Relaxed structures: Pm-3m Sr3SnO(100) on P63mc Ru7B3(10-10)

4 cells of Sr3SnO(100) on 3 of Ru7B3(10-10), with [011] along [1-210]; the film is strained by +2.7% and −2.9% in the plane and +0.2% along its normal. The learned potential PET-MAD placed the film on the substrate, for up to three pairs of terminations. DFT then relaxed up to 6 Å on each side of the interface, with the rest of the substrate held and the rest of the film rigid, and the same atoms of each slab alone.

The interface (36 B, 12 O, 84 Ru, 12 Sn and 36 Sr atoms), relaxed in r2SCAN+rVV10:
180
Lattice="0 7.4536 0 -14.0986 0 0 0 0 40.32" pbc="T T F"
Ru -9.605 3.723 7.028
Ru -4.905 3.723 7.028
Ru -0.206 3.723 7.028
Ru -10.959 1.412 7.257
Ru -6.26 1.412 7.257
Ru -1.56 1.412 7.257
B -13.048 2.009 7.287
B -8.348 2.009 7.287
B -3.649 2.009 7.287
B -13.056 5.44 7.282
B -8.356 5.44 7.282
B -3.657 5.44 7.282
Ru -10.963 6.035 7.254
Ru -6.264 6.035 7.254
Ru -1.564 6.035 7.254
Ru -13.222 7.452 7.899
Ru -8.523 7.452 7.899
Ru -3.823 7.452 7.899
Ru -11.904 3.724 8.175
Ru -7.205 3.724 8.175
Ru -2.505 3.724 8.175
B -10.552 7.448 8.679
B -5.853 7.448 8.679
B -1.153 7.448 8.679
Ru -9.442 2.343 9.194
Ru -4.742 2.343 9.194
Ru -0.043 2.343 9.194
Ru -9.442 5.108 9.192
Ru -4.743 5.108 9.192
Ru -0.043 5.108 9.192
Ru -11.804 1.428 9.748
Ru -7.104 1.428 9.748
Ru -2.405 1.428 9.748
Ru -11.806 6.022 9.75
Ru -7.106 6.022 9.75
Ru -2.407 6.022 9.75
B -12.779 3.728 10.151
B -8.079 3.728 10.151
B -3.38 3.728 10.151
Ru -14.094 0 10.497
Ru -9.395 0 10.497
Ru -4.695 0 10.497
Ru -10.934 3.726 11.137
Ru -6.234 3.726 11.137
Ru -1.535 3.726 11.137
B -10.505 1.61 11.425
B -5.805 1.61 11.425
B -1.106 1.61 11.425
B -10.505 5.843 11.424
B -5.805 5.843 11.424
B -1.105 5.843 11.424
Ru -13.269 2.366 11.859
Ru -8.569 2.366 11.859
Ru -3.87 2.366 11.859
Ru -13.269 5.087 11.859
Ru -8.569 5.087 11.859
Ru -3.87 5.087 11.859
Ru -11.744 0 12.089
Ru -7.044 0 12.089
Ru -2.345 0 12.089
Ru -14.093 0 13.2
Ru -9.394 0 13.2
Ru -4.694 0 13.2
Ru -10.939 2.371 13.442
Ru -6.2 2.384 13.434
Ru -10.945 5.093 13.448
Ru -1.503 2.383 13.452
Ru -6.209 5.094 13.453
Ru -1.513 5.09 13.473
B -8.117 1.601 13.848
B -12.877 1.607 13.873
B -3.423 1.596 13.87
B -12.892 5.849 13.889
B -8.153 5.838 13.863
B -3.465 5.846 13.883
Ru -8.578 3.73 14.139
Ru -13.245 3.733 14.184
Ru -3.845 3.725 14.187
Ru -7.059 7.437 14.793
Ru -2.361 7.434 14.824
Ru -11.794 7.452 14.8
B -10.432 3.73 15.123
B -5.72 3.729 15.125
B -0.971 3.733 15.187
Ru -9.454 1.4 15.506
Ru -4.75 1.391 15.527
Ru -9.473 6.031 15.54
Ru -0.059 1.45 15.591
Ru -0.052 6.048 15.614
Ru -4.771 6.072 15.594
Ru -7.108 2.353 16.036
Ru -11.794 2.349 16.135
Ru -2.413 2.374 16.127
Ru -7.131 5.085 16.127
Ru -11.806 5.1 16.188
Ru -2.431 5.08 16.183
B -12.951 0.072 16.724
B -8.235 7.424 16.655
B -3.523 7.443 16.718
Ru -9.545 3.696 17.049
Ru -4.858 3.757 17.067
Ru -0.144 3.777 17.159
Ru -10.877 7.452 17.302
Ru -1.497 0.035 17.39
Ru -6.221 7.407 17.494
B -5.978 2.119 17.802
B -5.982 5.338 17.886
B -10.679 2.023 17.988
B -1.263 5.433 18.02
Ru -8.625 1.389 18.065
Ru -4.004 1.443 18.083
B -1.24 2.089 18.086
B -10.777 5.502 18.146
Ru -8.658 5.976 18.116
Ru -13.328 1.469 18.235
Ru -3.908 6.024 18.194
Ru -13.287 6.119 18.212
Ru -11.833 3.714 18.413
Ru -7.342 3.654 18.433
Ru -2.568 3.701 18.405
Sn -6.49 1.306 20.001
Sn -9.66 4.272 20.116
Sr -10.242 0.421 20.319
Sr -2.594 0.615 20.418
Sr -14.015 4.072 20.375
Sr -6.322 5.312 20.541
Sn -13.479 0.228 20.63
Sn -3.131 4.619 20.793
Sr -8.257 2.63 22.831
Sr -11.831 2.383 22.946
Sr -4.797 2.568 22.915
O -9.977 0.676 23.041
Sr -11.73 6.072 23.015
O -2.983 0.731 23.129
O -13.526 4.299 23.098
O -6.521 4.524 23.115
Sr -1.27 2.56 23.219
Sr -8.258 6.34 23.232
Sr -1.137 6.279 23.158
Sr -4.635 6.293 23.275
Sn -13.536 0.689 25.629
Sr -10.012 0.689 25.629
Sn -6.487 0.689 25.629
Sr -2.962 0.689 25.629
Sr -13.536 4.415 25.629
Sn -10.012 4.415 25.629
Sr -6.487 4.415 25.629
Sn -2.962 4.415 25.629
O -10.012 0.689 28.199
O -2.962 0.689 28.199
Sr -11.774 2.552 28.199
Sr -8.249 2.552 28.199
Sr -4.725 2.552 28.199
Sr -1.2 2.552 28.199
O -13.536 4.415 28.199
O -6.487 4.415 28.199
Sr -11.774 6.279 28.199
Sr -8.249 6.279 28.199
Sr -4.725 6.279 28.199
Sr -1.2 6.279 28.199
Sr -10.012 0.686 30.776
Sr -2.963 0.686 30.776
Sr -13.537 4.413 30.776
Sr -6.488 4.413 30.776
Sn -13.534 0.688 30.877
Sn -6.485 0.688 30.877
Sn -10.009 4.415 30.877
Sn -2.96 4.415 30.877
O -10.014 0.681 33.207
O -2.965 0.681 33.207
O -13.539 4.408 33.207
O -6.489 4.408 33.207
Sr -11.781 2.544 33.379
Sr -8.25 2.541 33.377
Sr -4.732 2.544 33.379
Sr -1.201 2.541 33.377
Sr -11.775 6.268 33.377
Sr -8.257 6.271 33.379
Sr -4.725 6.268 33.377
Sr -1.207 6.271 33.379

The strained slab of Pm-3m Sr3SnO(100) alone (12 O, 12 Sn and 36 Sr atoms), relaxed in r2SCAN+rVV10:
60
Lattice="0 7.4536 0 -14.0986 0 0 0 0 26.88" pbc="T T F"
Sr -10.017 0.734 6.925
Sr -2.967 0.734 6.929
Sr -13.54 4.461 6.925
Sr -6.491 4.461 6.937
Sn -13.54 0.734 7.332
Sn -6.491 0.735 7.336
Sn -10.016 4.461 7.334
Sn -2.964 4.461 7.335
O -10.015 0.734 9.667
O -2.966 0.734 9.665
Sr -11.778 2.598 9.652
Sr -8.254 2.597 9.652
Sr -4.727 2.599 9.653
Sr -1.203 2.597 9.65
O -13.54 4.461 9.667
O -6.49 4.461 9.661
Sr -11.778 6.324 9.65
Sr -8.255 6.326 9.652
Sr -4.727 6.325 9.651
Sr -1.203 6.325 9.651
Sn -13.54 0.734 12.242
Sr -10.015 0.734 12.242
Sn -6.49 0.734 12.242
Sr -2.966 0.734 12.242
Sr -13.54 4.461 12.242
Sn -10.015 4.461 12.242
Sr -6.49 4.461 12.242
Sn -2.966 4.461 12.242
O -10.015 0.734 14.812
O -2.966 0.734 14.812
Sr -11.777 2.598 14.812
Sr -8.253 2.598 14.812
Sr -4.728 2.598 14.812
Sr -1.204 2.598 14.812
O -13.54 4.461 14.812
O -6.49 4.461 14.812
Sr -11.777 6.325 14.812
Sr -8.253 6.325 14.812
Sr -4.728 6.325 14.812
Sr -1.204 6.325 14.812
Sr -10.016 0.732 17.389
Sr -2.966 0.732 17.389
Sr -13.54 4.459 17.389
Sr -6.491 4.459 17.389
Sn -13.537 0.734 17.49
Sn -6.488 0.734 17.49
Sn -10.013 4.461 17.49
Sn -2.963 4.461 17.49
O -10.017 0.727 19.82
O -2.968 0.727 19.82
O -13.542 4.454 19.82
O -6.493 4.454 19.82
Sr -11.785 2.59 19.992
Sr -8.253 2.587 19.99
Sr -4.735 2.59 19.992
Sr -1.204 2.587 19.99
Sr -11.778 6.314 19.99
Sr -8.26 6.316 19.992
Sr -4.729 6.314 19.99
Sr -1.211 6.316 19.992

The interface (36 B, 12 O, 84 Ru, 12 Sn and 36 Sr atoms), relaxed in r2SCAN+rVV10:
180
Lattice="0 7.4536 0 -14.0986 0 0 0 0 40.32" pbc="T T F"
Ru -12.176 3.712 6.782
Ru -7.477 3.712 6.782
Ru -2.777 3.712 6.782
Ru -9.762 3.729 7.505
Ru -5.063 3.729 7.505
Ru -0.363 3.729 7.505
Ru -11.016 1.491 7.914
Ru -6.316 1.491 7.914
Ru -1.617 1.491 7.914
B -13.085 2.025 7.921
B -8.386 2.025 7.921
B -3.686 2.025 7.921
B -13.085 5.42 7.919
B -8.385 5.42 7.919
B -3.686 5.42 7.919
Ru -11.022 5.961 7.913
Ru -6.323 5.961 7.913
Ru -1.623 5.961 7.913
Ru -13.267 7.453 8.603
Ru -8.567 7.453 8.603
Ru -3.867 7.453 8.603
Ru -11.769 3.727 9.242
Ru -7.069 3.727 9.242
Ru -2.37 3.727 9.242
B -10.575 7.449 9.36
B -5.876 7.449 9.36
B -1.176 7.449 9.36
Ru -9.398 2.327 9.847
Ru -4.699 2.327 9.847
Ru 0.001 2.327 9.847
Ru -9.398 5.122 9.845
Ru -4.699 5.122 9.845
Ru 0.001 5.122 9.845
Ru -11.77 1.396 10.461
Ru -7.07 1.396 10.461
Ru -2.371 1.396 10.461
Ru -11.772 6.054 10.464
Ru -7.073 6.054 10.464
Ru -2.373 6.054 10.464
B -12.898 3.728 10.996
B -8.198 3.728 10.996
B -3.499 3.728 10.996
Ru -14.07 0 11.2
Ru -9.37 0 11.2
Ru -4.671 0 11.2
Ru -10.876 3.726 11.828
Ru -6.177 3.726 11.828
Ru -1.477 3.726 11.828
B -10.504 1.607 12.159
B -5.805 1.607 12.159
B -1.105 1.607 12.159
B -10.504 5.847 12.159
B -5.805 5.847 12.159
B -1.105 5.847 12.159
Ru -13.269 2.366 12.597
Ru -8.569 2.366 12.597
Ru -3.87 2.366 12.597
Ru -13.269 5.087 12.597
Ru -8.569 5.087 12.597
Ru -3.87 5.087 12.597
Ru -11.744 0 12.827
Ru -7.044 0 12.827
Ru -2.345 0 12.827
Ru -9.401 0 13.927
Ru -0.007 0 13.944
Ru -4.709 0 13.95
Ru -1.554 2.344 14.141
Ru -10.912 2.389 14.144
Ru -10.912 5.064 14.143
Ru -1.556 5.109 14.14
Ru -6.187 2.317 14.207
Ru -6.187 5.135 14.206
B -12.846 1.616 14.61
B -8.162 1.6 14.629
B -12.846 5.837 14.61
B -8.16 5.854 14.63
B -3.538 1.626 14.679
B -3.539 5.827 14.68
Ru -13.286 3.727 14.904
Ru -8.523 3.727 14.905
Ru -3.911 3.726 14.977
Ru -11.763 0 15.476
Ru -2.395 0 15.519
Ru -7.081 0.001 15.572
B -6.011 3.727 15.845
B -1.129 3.727 15.771
B -10.377 3.727 15.946
Ru -0.076 1.368 16.318
Ru -9.441 1.482 16.3
Ru -9.441 5.971 16.3
Ru -0.075 6.085 16.317
Ru -4.725 1.299 16.491
Ru -4.723 6.158 16.495
Ru -11.843 2.312 16.777
Ru -2.396 2.344 16.76
Ru -11.843 5.142 16.776
Ru -2.396 5.11 16.761
Ru -7.102 2.308 16.986
Ru -7.101 5.147 16.985
B -8.312 0 17.44
B -12.983 0 17.488
Ru -4.757 3.727 17.541
Ru -0.031 3.727 17.574
Ru -10.937 0 17.921
B -3.626 0 17.947
Ru -9.77 3.727 17.964
Ru -1.512 -0.001 18.238
Ru -6.465 0 18.441
B -5.574 1.928 18.418
B -1.123 2.099 18.428
B -1.124 5.353 18.43
B -5.576 5.526 18.417
B -10.936 2.026 18.68
B -10.935 5.427 18.68
Ru -8.882 1.391 18.914
Ru -13.239 1.533 18.938
Ru -13.239 5.919 18.938
Ru -8.882 6.062 18.914
Ru -3.523 1.899 18.972
Ru -3.522 5.553 18.973
Sr -7.211 3.728 20.041
Sn -11.644 3.727 20.214
Sr -0.854 3.726 20.697
Sr -11.11 0 20.831
Sn -0.558 7.453 20.809
Sn -7.652 0 20.945
Sr -4.3 7.452 20.877
Sn -4.072 3.726 20.995
Sr -12.97 1.874 23.323
Sr -9.383 1.906 23.294
Sr -9.383 5.548 23.294
Sr -12.97 5.579 23.323
O -11.202 0 23.361
O -4.141 0 23.422
Sr -2.384 1.849 23.388
Sr -5.94 1.908 23.384
O -0.592 3.727 23.364
Sr -5.94 5.546 23.385
Sr -2.384 5.604 23.388
O -7.704 3.727 23.475
Sr -11.203 0 25.907
Sn -7.678 0 25.907
Sr -4.153 0 25.907
Sn -0.629 0 25.907
Sn -11.203 3.727 25.907
Sr -7.678 3.727 25.907
Sn -4.153 3.727 25.907
Sr -0.629 3.727 25.907
O -11.203 0 28.477
O -4.153 0 28.477
Sr -12.965 1.863 28.477
Sr -9.44 1.863 28.477
Sr -5.916 1.863 28.477
Sr -2.391 1.863 28.477
O -7.678 3.727 28.477
O -0.629 3.727 28.477
Sr -12.965 5.59 28.477
Sr -9.44 5.59 28.477
Sr -5.916 5.59 28.477
Sr -2.391 5.59 28.477
Sr -7.678 3.724 31.054
Sr -0.629 3.724 31.054
Sr -11.203 7.451 31.054
Sr -4.154 7.451 31.054
Sn -7.676 -0.001 31.155
Sn -0.626 -0.001 31.155
Sn -11.2 3.726 31.155
Sn -4.151 3.726 31.155
O -7.68 3.719 33.486
O -0.631 3.719 33.486
O -11.205 7.446 33.486
O -4.155 7.446 33.486
Sr -12.972 1.855 33.658
Sr -9.441 1.853 33.656
Sr -5.923 1.855 33.658
Sr -2.392 1.853 33.656
Sr -12.965 5.579 33.656
Sr -9.448 5.582 33.658
Sr -5.916 5.579 33.656
Sr -2.398 5.582 33.658

The interface (36 B, 12 O, 84 Ru, 12 Sn and 36 Sr atoms), relaxed in r2SCAN+rVV10:
180
Lattice="0 7.4536 0 -14.0986 0 0 0 0 40.32" pbc="T T F"
Ru -10.918 1.348 7
Ru -6.218 1.348 7
Ru -1.518 1.348 7
Ru -10.92 6.097 6.999
Ru -6.221 6.097 6.999
Ru -1.521 6.097 6.999
B -12.86 2.057 7.293
B -8.161 2.057 7.293
B -3.461 2.057 7.293
B -12.863 5.39 7.287
B -8.163 5.39 7.287
B -3.464 5.39 7.287
Ru -13.184 7.45 7.594
Ru -8.485 7.45 7.594
Ru -3.785 7.45 7.594
Ru -11.814 3.725 8.108
Ru -7.115 3.725 8.108
Ru -2.415 3.725 8.108
B -10.492 7.449 8.451
B -5.793 7.449 8.451
B -1.093 7.449 8.451
Ru -9.451 2.34 8.918
Ru -4.751 2.34 8.918
Ru -0.052 2.34 8.918
Ru -9.451 5.108 8.916
Ru -4.752 5.108 8.916
Ru -0.052 5.108 8.916
Ru -11.781 1.415 9.479
Ru -7.082 1.415 9.479
Ru -2.382 1.415 9.479
Ru -11.783 6.034 9.48
Ru -7.084 6.034 9.48
Ru -2.384 6.034 9.48
B -12.853 3.726 9.942
B -8.153 3.726 9.942
B -3.454 3.726 9.942
Ru -14.079 0 10.275
Ru -9.379 0 10.275
Ru -4.679 0 10.275
Ru -10.912 3.725 10.834
Ru -6.212 3.725 10.834
Ru -1.513 3.725 10.834
B -10.499 1.609 11.185
B -5.8 1.609 11.185
B -1.1 1.609 11.185
B -10.5 5.843 11.184
B -5.8 5.843 11.184
B -1.101 5.843 11.184
Ru -13.259 2.356 11.605
Ru -8.56 2.356 11.605
Ru -3.86 2.356 11.605
Ru -13.258 5.098 11.604
Ru -8.559 5.098 11.604
Ru -3.859 5.098 11.604
Ru -11.744 0 11.839
Ru -7.044 0 11.839
Ru -2.345 0 11.839
Ru -14.093 0 12.95
Ru -9.394 0 12.95
Ru -4.694 0 12.95
Ru -10.919 2.366 13.18
Ru -6.219 2.366 13.18
Ru -1.52 2.366 13.18
Ru -10.919 5.087 13.18
Ru -6.219 5.087 13.18
Ru -1.52 5.087 13.18
B -12.852 1.604 13.612
B -8.121 1.589 13.606
B -3.449 1.588 13.628
B -12.828 5.861 13.615
B -8.138 5.86 13.615
B -3.459 5.853 13.622
Ru -13.258 3.723 13.944
Ru -8.532 3.732 13.939
Ru -3.834 3.718 13.927
Ru -11.723 0.034 14.553
Ru -7.032 7.45 14.587
Ru -2.344 7.433 14.581
B -10.488 3.712 14.796
B -1.116 3.702 14.812
B -5.789 3.753 14.809
Ru -9.405 1.411 15.28
Ru -4.723 1.39 15.338
Ru -0.032 1.402 15.322
Ru -9.423 6.056 15.304
Ru -0.041 6.078 15.272
Ru -4.723 6.04 15.354
Ru -11.792 5.123 15.836
Ru -2.391 2.324 15.908
Ru -11.762 2.365 15.88
Ru -7.045 2.377 15.909
Ru -2.36 5.086 15.86
Ru -7.072 5.098 15.952
B -12.913 0.046 16.436
B -3.517 0.026 16.488
B -8.242 7.4 16.473
Ru -4.676 3.701 16.633
Ru -9.456 3.76 16.644
Ru -0.079 3.719 16.683
Ru -10.88 0.037 17.122
Ru -1.477 0.008 17.177
Ru -6.22 7.436 17.167
B -1.09 2.108 17.722
B -10.583 5.413 17.683
B -5.775 5.365 17.684
Ru -8.589 1.553 17.797
B -1.231 5.345 17.771
Ru -13.317 5.987 17.819
B -10.672 2.014 17.903
B -6.018 2.003 17.877
Ru -3.768 5.947 17.938
Ru -3.992 1.434 18.039
Ru -13.192 1.46 18.009
Ru -11.942 3.805 18.05
Ru -8.653 6.003 18.041
Ru -2.518 3.631 18.165
Ru -7.274 3.796 18.237
Ru -9.71 3.615 19.229
Ru -5.002 3.635 19.162
Ru -0.041 3.802 19.306
Sr -11.645 6.174 20.247
Sr -1.445 1.366 20.348
Sn -1.833 5.459 20.255
Sn -12.023 2.275 20.424
Sr -5.18 6.198 20.484
Sr -8.022 1.458 20.561
Sn -8.342 5.398 20.686
Sn -4.683 1.797 20.941
Sr -10.165 3.688 22.936
Sr -13.728 3.919 22.862
Sr -6.556 3.759 23.049
Sr -3.061 3.766 22.981
O -1.259 1.861 23.147
O -11.889 5.728 23.092
Sr -3.014 0.008 23.247
Sr -13.54 0.185 23.192
O -8.34 1.823 23.155
O -4.827 5.663 23.191
Sr -10.056 7.424 23.246
Sr -6.545 0.027 23.366
Sn -11.859 1.904 25.666
Sr -8.334 1.904 25.666
Sn -4.81 1.904 25.666
Sr -1.285 1.904 25.666
Sr -11.859 5.631 25.666
Sn -8.334 5.631 25.666
Sr -4.81 5.631 25.666
Sn -1.285 5.631 25.666
Sr -13.621 0.041 28.237
Sr -10.097 0.041 28.237
Sr -6.572 0.041 28.237
Sr -3.047 0.041 28.237
O -8.334 1.904 28.237
O -1.285 1.904 28.237
Sr -13.621 3.768 28.237
Sr -10.097 3.768 28.237
Sr -6.572 3.768 28.237
Sr -3.047 3.768 28.237
O -11.859 5.631 28.237
O -4.81 5.631 28.237
Sr -8.335 1.902 30.814
Sr -1.286 1.902 30.814
Sr -11.859 5.628 30.814
Sr -4.81 5.628 30.814
Sn -11.856 1.904 30.915
Sn -4.807 1.904 30.915
Sn -8.332 5.63 30.915
Sn -1.282 5.63 30.915
O -8.336 1.897 33.245
O -1.287 1.897 33.245
O -11.861 5.623 33.245
O -4.812 5.623 33.245
Sr -13.628 0.032 33.417
Sr -10.097 0.03 33.415
Sr -6.579 0.032 33.417
Sr -3.048 0.03 33.415
Sr -13.622 3.757 33.415
Sr -10.104 3.759 33.417
Sr -6.572 3.757 33.415
Sr -3.055 3.759 33.417
